Relaxed structures from a DFT study of interstitial H in amorphous In-Zn oxide (In:Zn = 5:1)

They can include metastable forms and reference structures, such as a clean host or a free molecule. Learned potentials proposed many of the starting structures, and made any amorphous part.

A periodic cell (HIn60O102Zn12, charge +1), relaxed in HSE06:
175
Lattice="13.2382 0 0 0 13.2382 0 0 0 13.2382" pbc="T T T"
In 9.278 4.819 0.011
In 10.036 10.285 -0.001
O 7.406 1.993 0.185
In 13.114 12.212 0.237
In 11.149 1.64 0.295
Zn 7.23 8.276 0.407
O 5.984 6.756 0.571
O 2.045 8.301 0.568
O 12.412 8.45 0.551
Zn 7.899 13.233 0.612
In 5.382 1.917 0.661
In 2.313 10.278 0.661
In 5.454 11.085 0.885
O 10.504 6.173 0.967
In 4.001 7.541 0.975
O 10.328 3.358 1.125
O 11.335 11.421 1.081
O 5.907 13.122 1.092
O 1.401 3.364 1.227
In 3.356 4.225 1.45
In 0.691 7.077 1.501
O 9.491 0.683 1.564
O 12.464 0.691 1.626
In 1.398 1.384 1.72
O 2.656 6.075 1.706
O 4.213 9.626 1.693
O 7.921 4.68 1.768
O 0.8 11.02 1.852
O 3.738 2.212 1.969
O 10.033 9.335 2.056
In 8.428 2.623 2.208
Zn 9.702 7.387 2.214
In 12.17 9.73 2.222
O 7.796 7.896 2.285
O 7.159 11.28 2.267
O 13.06 5.528 2.488
In 11.181 4.617 2.592
In 6.579 6.072 2.57
In 10.958 12.803 2.724
O 6.531 1.928 2.875
O 4.893 7.379 3.058
O 4.729 4.675 3.232
In 8.268 9.824 3.242
In 6.173 13.016 3.264
O 1.565 0.327 3.423
O 12.946 8.175 3.46
O 12.466 3.281 3.721
O 10.238 6.192 3.738
O 12.153 11.324 3.718
In 4.658 2.678 3.833
O 9.699 3.414 3.785
In 4.514 9.366 3.791
In 1.075 11.508 3.914
In 0.757 4.618 4.117
O 2.449 9.805 4.069
O 4.908 11.377 4.25
O 10.224 0.503 4.388
O 4.636 0.737 4.53
O 9.522 10.93 4.515
In 3.999 6.19 4.552
O 2.27 3.209 4.731
O 1.948 6.412 4.7
Zn 11.7 7.052 4.724
O 6.761 9.421 4.668
O 6.971 5.909 4.783
In 11.167 2.25 4.905
In 1.194 8.446 4.922
In 8.947 4.984 4.976
O 7.172 13.006 5.14
In 1.41 1.247 5.308
Zn 3.687 12.441 5.394
Zn 6.572 7.715 5.513
In 11.329 10.342 5.464
O 4.478 8.05 5.614
O 12.879 5.697 5.695
O 0.175 10.116 5.698
O 1.829 12.334 5.715
In 9.154 12.576 5.718
O 12.691 1.115 5.828
O 10.825 8.39 5.831
O 5.108 3.059 5.946
In 6.269 11.09 5.905
O 7.963 3.397 6.004
In 5.838 1.072 6.28
Zn 6.411 4.476 6.298
O 3.723 5.474 6.653
O 9.954 5.543 6.693
In 3.183 3.415 6.826
O 10.921 2.87 6.934
In 1.596 6.017 6.879
O 2.781 1.413 6.959
O 4.96 12.477 6.963
O 1.59 8.069 7.067
O 8.007 11.274 7.134
O 11.318 11.668 7.135
O 7.711 7.756 7.171
O 1.151 4.056 7.338
In 11.847 4.742 7.269
In 0.788 11.253 7.302
O 9.529 0.59 7.391
In 3.639 8.808 7.412
In 9.967 7.449 7.496
In 11.751 0.628 7.625
In 8.864 2.603 7.624
H 7.318 6.939 7.591
O 5.502 9.873 7.553
O 6.928 1.31 7.994
O 6.615 5.448 7.954
O 11.895 6.812 8.245
O 2.641 10.604 8.2
O 0.392 13.053 8.249
In 7.499 9.588 8.354
In 4.691 5.647 8.739
O 9.673 9.192 8.737
In 8.042 12.824 8.668
In 2.289 0.596 8.776
In 0.22 7.964 8.914
O 13.096 10.069 8.902
In 4.679 11.434 8.881
O 4.101 7.589 8.973
O 3.542 3.92 9.056
In 11.119 10.707 9.071
O 12.268 4.262 9.327
O 1.418 6.199 9.289
In 1.243 4.077 9.447
O 8.928 3.445 9.532
O 9.327 6.575 9.556
O 6.715 11.416 9.6
O 4.194 0.124 9.675
Zn 5.807 1.229 9.671
O 11.491 1.202 9.657
O 9.592 11.881 9.711
In 7.724 5.273 9.79
O 1.481 2.07 10.026
Zn 11.261 5.913 10.024
O 7.122 8.796 10.238
O 5.933 2.996 10.421
In 1.913 10.446 10.381
O 7.751 0.628 10.53
In 10.942 3.111 10.527
O 5.856 6.074 10.529
O 4.027 10.173 10.484
O 1.688 12.584 10.493
In 5.077 8.287 10.717
In 9.716 8.317 10.705
O 1.12 8.522 10.733
In 0.007 0.844 10.881
O 11.657 7.544 11.041
In 3.991 3.343 11.151
In 9.836 13.205 11.199
O 11.012 10.087 11.322
In 7.753 2.535 11.405
O 2.16 4.466 11.441
In 1.98 6.721 11.403
In 7.403 10.591 11.382
O 10.763 4.884 11.696
O 9.791 1.938 11.903
O 7.763 4.659 11.882
Zn 12.764 9.18 11.936
In 3.088 13.142 11.933
O 12.546 2.588 12.074
O 3.85 7.268 12.053
O 11.775 13.152 12.109
O 4.174 1.559 12.201
O 0.842 10.698 12.307
Zn 5.943 5.427 12.395
O 8.75 8.838 12.481
O 8.652 11.855 12.568
In 0.552 4.035 12.757
O 0.387 6.075 12.752
Zn 11.704 6.671 12.782
O 6.159 9.715 12.761
O 1.353 0.46 13.07
O 4.742 4.028 13.104
O 3.652 11.66 13.19

A periodic cell (HIn60O102Zn12, charge +1), relaxed in r2SCAN:
175
Lattice="13.2382 0 0 0 13.2382 0 0 0 13.2382" pbc="T T T"
In 10.038 10.251 0.014
O 3.619 11.687 0.021
O 7.406 2.011 0.183
In 13.096 12.242 0.214
In 11.136 1.638 0.277
Zn 7.244 8.261 0.42
O 2.039 8.31 0.524
O 12.377 8.486 0.541
Zn 7.888 0.009 0.575
O 5.99 6.755 0.589
In 5.379 1.95 0.696
In 2.293 10.293 0.782
In 5.476 11.081 0.811
O 10.505 6.196 0.961
In 4.006 7.548 0.972
O 10.317 3.365 1.091
O 11.296 11.441 1.079
O 5.91 13.128 1.06
O 1.345 3.438 1.264
In 3.324 4.266 1.427
In 0.68 7.128 1.538
O 9.46 0.69 1.554
O 12.445 0.706 1.63
O 4.277 9.588 1.638
In 1.37 1.432 1.722
O 7.936 4.673 1.771
O 2.662 6.13 1.806
O 0.708 11.107 1.822
O 3.672 2.232 1.952
O 10.037 9.32 2.088
In 8.415 2.608 2.19
Zn 9.703 7.377 2.239
In 12.173 9.756 2.241
O 7.79 7.877 2.326
O 7.133 11.269 2.256
O 13.023 5.563 2.488
In 11.183 4.604 2.559
In 6.549 6.016 2.566
In 10.921 12.803 2.707
O 6.468 1.956 2.846
O 4.727 4.705 3.221
O 4.954 7.406 3.164
In 8.259 9.833 3.225
In 6.134 13.031 3.243
O 1.571 0.37 3.429
O 13.028 8.203 3.46
O 12.517 3.208 3.633
O 10.261 6.18 3.749
O 2.34 9.93 3.665
O 12.104 11.346 3.747
In 4.551 2.708 3.848
O 9.739 3.372 3.758
In 4.444 9.42 3.755
In 1.017 11.586 3.908
In 0.764 4.592 4.059
O 4.885 11.401 4.25
O 10.178 0.497 4.378
O 4.592 0.753 4.534
In 3.929 6.243 4.551
O 9.499 10.877 4.556
O 2.329 3.222 4.717
O 1.867 6.37 4.676
Zn 11.799 7.052 4.657
O 6.703 9.389 4.673
O 7.054 5.858 4.76
In 11.212 2.211 4.859
In 1.405 8.533 4.893
In 9.009 4.915 4.976
O 7.136 13.007 5.125
In 1.442 1.274 5.325
Zn 7.04 7.673 5.274
Zn 3.661 12.455 5.402
O 3.705 8.318 5.462
In 11.349 10.301 5.478
O 12.818 5.61 5.648
O 0.237 10.131 5.666
O 1.817 12.359 5.75
In 9.115 12.561 5.699
O 12.705 1.05 5.789
O 10.838 8.334 5.786
O 5.097 3.107 5.947
In 6.223 11.081 5.914
O 7.946 3.333 5.964
In 5.815 1.102 6.271
Zn 6.435 4.472 6.293
O 3.704 5.572 6.647
O 9.911 5.446 6.761
In 1.492 6.046 6.841
O 10.931 2.788 6.924
In 3.191 3.478 6.855
O 2.823 1.45 6.968
O 4.94 12.488 6.97
O 7.766 7.727 7.115
O 1.451 8.075 7.149
O 7.988 11.253 7.112
O 11.417 11.64 7.168
O 1.136 4.063 7.338
In 11.847 4.679 7.269
In 0.698 11.297 7.328
O 9.508 0.536 7.401
H 7.318 6.907 7.508
In 10.005 7.403 7.483
In 3.511 8.854 7.472
O 5.461 9.821 7.524
In 11.73 0.65 7.612
In 8.851 2.575 7.614
O 6.608 5.486 7.915
O 6.913 1.329 7.992
O 11.916 6.748 8.225
O 2.593 10.676 8.238
In 7.494 9.553 8.311
O 0.37 13.128 8.304
In 4.676 5.715 8.73
O 9.697 9.166 8.695
In 7.99 12.809 8.657
In 2.315 0.608 8.779
In 4.649 11.435 8.88
O 3.537 3.967 9.049
O 4.078 7.65 9.019
In 0.177 7.958 8.982
O 13.1 10.096 8.969
In 11.103 10.702 9.117
O 12.264 4.218 9.329
O 1.401 6.199 9.36
O 8.912 3.429 9.526
In 1.243 4.096 9.47
O 9.345 6.543 9.539
O 6.673 11.389 9.56
O 4.206 0.139 9.693
O 11.405 1.159 9.666
Zn 5.792 1.251 9.676
In 7.715 5.268 9.764
O 9.476 11.785 9.754
O 1.509 2.092 10.04
Zn 11.272 5.894 10.015
O 7.218 8.784 10.226
O 5.93 3.044 10.38
In 1.893 10.466 10.415
O 7.705 0.616 10.533
In 10.916 3.106 10.53
O 5.874 6.128 10.509
O 4.027 10.197 10.518
O 1.696 12.608 10.504
In 9.68 8.296 10.688
In 0.004 0.836 10.836
In 5.113 8.335 10.765
O 1.121 8.535 10.779
O 11.676 7.552 10.993
In 3.983 3.356 11.152
In 9.829 13.209 11.159
O 11.001 10.082 11.322
In 7.462 10.623 11.33
In 7.73 2.545 11.4
In 1.988 6.738 11.442
O 2.165 4.47 11.495
O 10.778 4.9 11.697
O 9.758 1.937 11.901
O 7.739 4.681 11.872
Zn 12.773 9.209 11.946
O 12.528 2.581 12.046
In 3.086 13.165 11.965
O 3.895 7.223 12.071
O 11.76 13.151 12.085
O 4.222 1.568 12.197
O 0.845 10.714 12.328
Zn 5.914 5.467 12.365
O 8.781 8.762 12.53
O 8.654 11.855 12.582
O 6.177 9.681 12.683
In 0.492 4.059 12.757
O 0.372 6.108 12.782
Zn 11.697 6.721 12.772
O 1.334 0.524 13.053
O 4.75 4.059 13.113
In 9.264 4.849 13.235

A periodic cell (HIn60O102Zn12, charge +1), relaxed in HSE06:
175
Lattice="13.2382 0 0 0 13.2382 0 0 0 13.2382" pbc="T T T"
In 10.016 10.279 -0.001
O 3.603 11.675 0.032
O 7.386 2.002 0.164
In 13.076 12.225 0.193
In 11.124 1.652 0.267
Zn 7.222 8.281 0.428
Zn 7.882 0.011 0.577
O 5.972 6.758 0.591
O 2.04 8.316 0.587
O 12.409 8.46 0.565
In 5.37 1.929 0.656
In 2.278 10.292 0.796
In 5.45 11.095 0.858
O 10.487 6.182 0.96
In 4.001 7.554 0.958
O 10.312 3.367 1.1
O 11.289 11.438 1.07
O 5.902 13.129 1.083
O 1.393 3.397 1.238
In 3.356 4.247 1.443
O 9.461 0.696 1.546
O 12.415 0.712 1.617
In 0.698 7.102 1.554
In 1.291 1.422 1.737
O 7.915 4.673 1.749
O 4.267 9.586 1.657
O 2.695 6.108 1.776
O 0.693 11.114 1.812
O 3.753 2.252 1.971
O 10.028 9.331 2.063
In 8.421 2.621 2.188
Zn 9.702 7.379 2.236
In 12.168 9.745 2.229
O 7.793 7.889 2.319
O 7.139 11.284 2.271
O 13.042 5.533 2.483
In 11.18 4.609 2.565
In 6.557 6.033 2.569
In 10.924 12.807 2.694
O 6.534 1.931 2.876
O 4.75 4.706 3.242
O 4.961 7.408 3.186
In 8.262 9.847 3.225
In 6.16 13.029 3.258
O 1.53 0.38 3.433
O 13.018 8.203 3.468
O 12.485 3.221 3.647
O 10.274 6.183 3.747
O 2.327 9.942 3.671
O 12.101 11.334 3.728
In 4.663 2.701 3.833
O 9.727 3.387 3.761
In 4.425 9.417 3.761
In 1.006 11.586 3.898
In 0.738 4.583 4.089
O 4.899 11.381 4.255
O 10.206 0.485 4.375
O 4.622 0.75 4.526
In 3.917 6.239 4.532
O 9.501 10.875 4.563
O 2.28 3.223 4.737
O 1.863 6.375 4.658
Zn 11.784 7.065 4.689
O 6.733 9.393 4.681
O 7.088 5.868 4.751
In 11.192 2.218 4.871
In 1.397 8.54 4.882
In 9.025 4.926 4.988
O 7.145 12.991 5.137
In 1.431 1.271 5.334
Zn 7.062 7.678 5.289
Zn 3.668 12.45 5.386
O 3.683 8.328 5.458
In 11.357 10.313 5.471
O 12.825 5.619 5.673
O 0.238 10.131 5.665
O 1.817 12.357 5.723
In 9.121 12.561 5.692
O 12.701 1.099 5.819
O 10.843 8.362 5.819
O 5.112 3.08 5.947
In 6.234 11.071 5.915
O 7.975 3.365 5.992
In 5.812 1.07 6.28
Zn 6.445 4.466 6.299
O 3.718 5.55 6.61
O 9.928 5.512 6.744
In 3.191 3.464 6.825
In 1.522 6.041 6.808
O 10.912 2.835 6.905
O 2.8 1.451 6.973
O 4.942 12.468 6.958
O 7.763 7.742 7.141
O 1.458 8.053 7.139
O 7.984 11.248 7.124
O 11.414 11.638 7.151
O 1.168 4.09 7.343
In 11.824 4.712 7.28
In 0.72 11.285 7.316
O 9.528 0.545 7.375
H 7.323 6.925 7.527
In 10.004 7.439 7.508
In 3.513 8.857 7.46
O 5.458 9.828 7.53
In 11.744 0.634 7.614
In 8.86 2.565 7.618
O 6.613 5.482 7.927
O 6.929 1.298 7.976
O 2.591 10.656 8.233
O 11.9 6.786 8.26
In 7.474 9.561 8.335
O 0.389 13.099 8.283
In 4.684 5.684 8.715
O 9.672 9.184 8.739
In 8.025 12.801 8.653
In 2.308 0.61 8.785
O 13.09 10.081 8.941
In 4.662 11.431 8.879
O 3.548 3.956 9.035
O 4.074 7.613 8.965
In 0.207 7.96 8.955
In 11.115 10.697 9.094
O 12.259 4.239 9.319
O 1.385 6.197 9.388
O 8.909 3.441 9.514
In 1.248 4.099 9.451
O 11.452 1.206 9.642
O 9.331 6.572 9.567
O 6.699 11.4 9.581
O 4.201 0.126 9.65
Zn 5.803 1.224 9.66
O 9.571 11.862 9.706
In 7.719 5.285 9.771
O 1.482 2.093 10.018
Zn 11.272 5.907 10.035
O 7.108 8.787 10.222
O 5.918 2.996 10.401
In 1.897 10.47 10.416
O 7.739 0.628 10.509
In 10.92 3.114 10.518
O 5.848 6.089 10.508
O 4.017 10.181 10.489
O 1.689 12.616 10.521
In 5.058 8.299 10.712
In 9.722 8.308 10.712
In 13.23 0.859 10.835
O 1.12 8.54 10.762
In 3.984 3.344 11.143
O 11.666 7.541 11.051
In 9.814 13.208 11.177
O 11.004 10.081 11.335
In 7.734 2.543 11.386
In 1.966 6.727 11.426
In 7.404 10.582 11.36
O 2.17 4.451 11.466
O 10.757 4.88 11.69
O 9.766 1.94 11.886
O 7.747 4.671 11.864
Zn 12.776 9.192 11.956
In 3.038 13.157 12.008
O 12.534 2.592 12.059
O 3.851 7.259 12.056
O 11.756 13.166 12.075
O 4.174 1.553 12.191
O 0.849 10.708 12.327
Zn 5.926 5.448 12.377
O 8.738 8.825 12.483
O 8.633 11.855 12.553
In 0.541 4.035 12.75
O 0.397 6.078 12.791
Zn 11.72 6.694 12.808
O 6.163 9.717 12.75
O 1.306 0.506 13.087
O 4.738 4.043 13.093
In 9.264 4.834 13.231

A periodic cell (HIn60O102Zn12, charge +1), relaxed in r2SCAN:
175
Lattice="13.2382 0 0 0 13.2382 0 0 0 13.2382" pbc="T T T"
In 9.266 4.821 0.035
In 10.048 10.269 0.012
O 7.421 1.99 0.215
In 11.145 1.613 0.314
In 13.124 12.215 0.262
O 2.049 8.254 0.412
Zn 7.252 8.262 0.389
O 12.395 8.464 0.533
O 6.014 6.749 0.561
In 2.316 10.248 0.612
Zn 7.897 13.212 0.621
In 5.39 1.931 0.703
In 5.466 11.061 0.845
O 10.522 6.178 0.969
In 4.019 7.531 0.967
O 10.33 3.345 1.127
O 11.335 11.42 1.1
O 5.905 13.114 1.073
O 1.36 3.395 1.258
In 3.329 4.244 1.44
In 0.676 7.102 1.486
O 9.479 0.665 1.584
O 12.477 0.674 1.653
In 1.425 1.39 1.711
O 2.633 6.105 1.731
O 4.199 9.605 1.666
O 7.946 4.671 1.818
O 0.817 10.98 1.847
O 3.673 2.198 1.949
O 10.044 9.317 2.076
In 8.421 2.595 2.23
Zn 9.708 7.379 2.215
In 12.173 9.731 2.236
O 7.151 11.252 2.24
O 7.8 7.884 2.279
O 13.057 5.539 2.482
In 11.196 4.603 2.587
In 6.579 6.064 2.57
In 10.934 12.776 2.756
O 6.47 1.942 2.86
O 4.896 7.373 3.038
O 4.713 4.668 3.222
In 8.269 9.807 3.241
In 6.138 13.011 3.249
O 1.605 0.307 3.413
O 12.972 8.158 3.436
O 12.513 3.253 3.705
O 10.24 6.186 3.735
O 12.173 11.327 3.736
In 4.535 2.674 3.848
O 9.725 3.396 3.791
In 4.542 9.357 3.784
In 1.099 11.493 3.911
In 0.788 4.622 4.088
O 2.469 9.787 4.074
O 4.89 11.388 4.238
O 10.191 0.523 4.399
O 4.599 0.732 4.541
O 9.54 10.966 4.465
In 4.025 6.195 4.567
O 2.32 3.199 4.714
O 1.964 6.392 4.717
Zn 11.717 7.043 4.705
O 6.738 9.416 4.652
O 6.946 5.906 4.791
In 11.197 2.243 4.901
In 1.201 8.43 4.933
In 8.943 4.972 4.955
O 7.161 13.015 5.121
In 1.421 1.237 5.296
Zn 3.676 12.433 5.412
In 11.317 10.327 5.468
Zn 6.619 7.738 5.595
O 4.497 8.037 5.619
O 12.874 5.688 5.67
O 0.168 10.095 5.701
O 1.821 12.328 5.733
In 9.141 12.576 5.724
O 12.696 1.065 5.806
O 10.798 8.365 5.784
In 6.26 11.095 5.901
O 5.081 3.076 5.95
O 7.928 3.367 5.976
Zn 6.378 4.477 6.167
In 5.843 1.093 6.268
O 3.729 5.489 6.701
O 9.926 5.466 6.708
In 3.174 3.42 6.863
In 1.571 6.019 6.904
O 2.795 1.405 6.954
O 10.94 2.822 6.962
O 4.957 12.498 6.967
O 1.581 8.08 7.081
O 8.014 11.264 7.116
O 7.721 7.727 7.181
O 11.349 11.66 7.155
O 1.125 4.033 7.34
In 11.852 4.726 7.263
In 0.74 11.27 7.305
O 9.515 0.573 7.42
In 9.879 7.419 7.447
In 3.621 8.822 7.403
O 5.48 9.88 7.537
In 11.737 0.651 7.632
In 8.85 2.603 7.616
H 7.04 6.391 7.636
O 6.632 5.474 7.882
O 6.922 1.333 8
O 11.868 6.787 8.206
O 2.628 10.638 8.194
In 7.506 9.512 8.295
O 0.368 13.082 8.275
O 9.709 9.174 8.718
In 8.006 12.807 8.667
In 2.287 0.598 8.775
In 4.637 5.694 8.763
O 13.114 10.079 8.941
In 4.658 11.442 8.877
O 4.122 7.652 9.008
In 0.167 7.943 8.954
O 3.539 3.926 9.067
In 11.111 10.708 9.098
O 12.263 4.249 9.341
O 1.434 6.2 9.273
O 8.916 3.435 9.54
In 1.23 4.086 9.474
O 9.337 6.544 9.556
O 6.678 11.404 9.575
O 4.195 0.146 9.701
Zn 5.801 1.247 9.674
O 11.444 1.161 9.694
In 7.755 5.252 9.844
O 9.504 11.803 9.761
Zn 11.248 5.904 9.999
O 1.5 2.08 10.052
O 7.195 8.796 10.24
In 1.874 10.451 10.348
O 5.942 3.033 10.394
O 7.717 0.614 10.543
In 10.933 3.106 10.547
O 5.89 6.063 10.477
O 4.003 10.207 10.516
O 1.687 12.589 10.485
In 9.692 8.312 10.685
O 1.12 8.514 10.748
In 5.117 8.366 10.76
In 0.019 0.828 10.902
O 11.678 7.549 10.989
In 3.986 3.341 11.161
In 9.847 13.211 11.177
O 11.02 10.089 11.323
In 7.457 10.629 11.339
In 7.734 2.522 11.431
O 2.162 4.489 11.474
In 1.998 6.756 11.472
O 10.749 4.905 11.699
O 9.773 1.938 11.922
O 7.732 4.653 11.923
Zn 12.76 9.187 11.93
In 3.122 13.143 11.907
O 3.94 7.192 12.042
O 12.531 2.579 12.074
O 11.768 13.139 12.132
O 4.217 1.561 12.21
O 0.824 10.707 12.294
Zn 5.895 5.458 12.363
O 8.784 8.792 12.514
O 8.665 11.856 12.591
Zn 11.676 6.682 12.747
O 6.161 9.681 12.689
In 0.515 4.046 12.767
O 0.352 6.088 12.751
O 1.356 0.479 13.037
O 4.744 4.044 13.117
O 3.652 11.671 13.2

A periodic cell (HIn60O102Zn12, charge +1), relaxed in HSE06:
175
Lattice="13.2382 0 0 0 13.2382 0 0 0 13.2382" pbc="T T T"
In 9.275 4.809 0.03
In 10.028 10.293 0.001
O 7.402 1.98 0.198
In 13.11 12.208 0.239
In 11.143 1.633 0.302
Zn 7.231 8.275 0.394
O 2.055 8.278 0.504
O 5.99 6.752 0.559
O 12.426 8.436 0.558
In 2.309 10.261 0.642
Zn 7.894 13.213 0.628
In 5.378 1.909 0.674
In 5.448 11.077 0.882
O 10.508 6.167 0.969
In 4.01 7.538 0.965
O 10.328 3.35 1.135
O 11.336 11.417 1.086
O 5.894 13.114 1.097
O 1.397 3.362 1.231
In 3.351 4.226 1.454
In 0.698 7.075 1.496
O 9.486 0.675 1.573
O 12.463 0.685 1.631
In 1.399 1.378 1.716
O 2.658 6.08 1.7
O 4.204 9.616 1.69
O 7.924 4.676 1.79
O 0.806 11.002 1.846
O 3.719 2.205 1.964
O 10.034 9.329 2.049
In 8.418 2.611 2.221
Zn 9.707 7.383 2.214
In 12.169 9.723 2.223
O 7.8 7.893 2.274
O 7.162 11.276 2.251
O 13.071 5.523 2.49
In 11.191 4.61 2.595
In 6.583 6.079 2.568
In 10.957 12.795 2.733
O 6.51 1.927 2.875
O 4.894 7.371 3.041
O 4.716 4.665 3.247
In 8.266 9.822 3.236
In 6.16 13.012 3.265
O 1.565 0.32 3.419
O 12.957 8.166 3.456
O 12.469 3.28 3.731
O 10.245 6.187 3.736
O 12.16 11.315 3.717
In 4.609 2.665 3.838
O 9.699 3.404 3.79
In 4.533 9.356 3.793
In 1.083 11.495 3.906
In 0.762 4.614 4.123
O 2.46 9.793 4.073
O 4.905 11.377 4.245
O 10.229 0.497 4.399
O 4.625 0.731 4.537
O 9.525 10.934 4.496
In 4.014 6.202 4.557
O 6.741 9.42 4.646
O 2.28 3.197 4.73
O 1.96 6.397 4.713
Zn 11.702 7.051 4.734
O 6.966 5.909 4.781
In 11.167 2.248 4.914
In 1.198 8.437 4.923
In 8.953 4.979 4.969
O 7.171 13.005 5.133
In 1.407 1.236 5.307
Zn 3.684 12.432 5.401
In 11.325 10.331 5.458
Zn 6.64 7.743 5.589
O 4.487 8.043 5.614
O 12.882 5.693 5.702
O 0.173 10.105 5.695
O 1.823 12.327 5.71
In 9.152 12.566 5.72
O 12.692 1.122 5.838
O 10.819 8.385 5.826
O 5.096 3.051 5.949
In 6.268 11.088 5.904
O 7.95 3.404 6.011
Zn 6.38 4.477 6.166
In 5.843 1.066 6.277
O 3.746 5.47 6.677
O 9.938 5.535 6.69
In 3.18 3.407 6.836
O 10.91 2.874 6.941
In 1.597 6.014 6.886
O 2.776 1.405 6.96
O 4.959 12.482 6.962
O 1.587 8.065 7.068
O 8.004 11.263 7.13
O 11.325 11.66 7.129
O 7.723 7.752 7.193
O 1.167 4.05 7.341
In 11.821 4.761 7.272
In 0.773 11.253 7.294
O 9.53 0.584 7.392
In 3.629 8.816 7.399
In 9.871 7.457 7.47
O 5.474 9.884 7.545
In 11.745 0.631 7.631
In 8.853 2.593 7.624
H 7.034 6.393 7.644
O 6.637 5.484 7.888
O 6.933 1.302 7.991
O 11.852 6.824 8.238
O 2.629 10.612 8.191
O 0.384 13.05 8.247
In 7.484 9.514 8.316
In 8.041 12.799 8.665
In 2.279 0.593 8.778
In 4.648 5.664 8.751
O 9.681 9.194 8.764
In 0.192 7.95 8.919
O 13.103 10.069 8.914
In 4.674 11.436 8.878
O 4.11 7.61 8.973
O 3.556 3.913 9.057
In 11.119 10.704 9.065
O 12.263 4.268 9.326
O 1.421 6.196 9.282
In 1.232 4.077 9.45
O 8.911 3.453 9.531
O 9.326 6.574 9.588
O 6.704 11.414 9.597
O 4.185 0.124 9.68
Zn 5.813 1.211 9.668
O 11.492 1.211 9.663
O 9.607 11.888 9.711
In 7.763 5.272 9.856
O 1.478 2.074 10.027
Zn 11.252 5.918 10.016
O 7.079 8.795 10.236
O 5.934 2.977 10.421
In 1.876 10.452 10.356
O 7.756 0.622 10.525
In 10.94 3.114 10.533
O 5.87 6.006 10.48
O 3.992 10.198 10.491
O 1.674 12.591 10.494
In 5.055 8.34 10.723
In 9.743 8.326 10.71
O 1.12 8.514 10.726
In 0.005 0.847 10.892
O 11.677 7.539 11.043
In 3.992 3.328 11.152
In 9.831 13.209 11.201
O 11.022 10.086 11.339
In 7.742 2.517 11.421
O 2.165 4.467 11.436
In 1.98 6.729 11.42
In 7.403 10.583 11.367
O 10.744 4.888 11.694
O 9.785 1.942 11.906
O 7.749 4.642 11.918
Zn 12.767 9.173 11.945
In 3.089 13.131 11.927
O 3.884 7.229 12.029
O 12.541 2.591 12.078
O 11.767 13.156 12.118
O 4.17 1.551 12.21
O 0.834 10.697 12.3
Zn 5.916 5.428 12.382
O 8.742 8.849 12.467
O 8.644 11.853 12.565
O 6.145 9.71 12.749
In 0.561 4.026 12.755
O 0.387 6.064 12.752
Zn 11.706 6.656 12.779
O 1.348 0.458 13.064
O 4.734 4.024 13.106
O 3.645 11.659 13.196
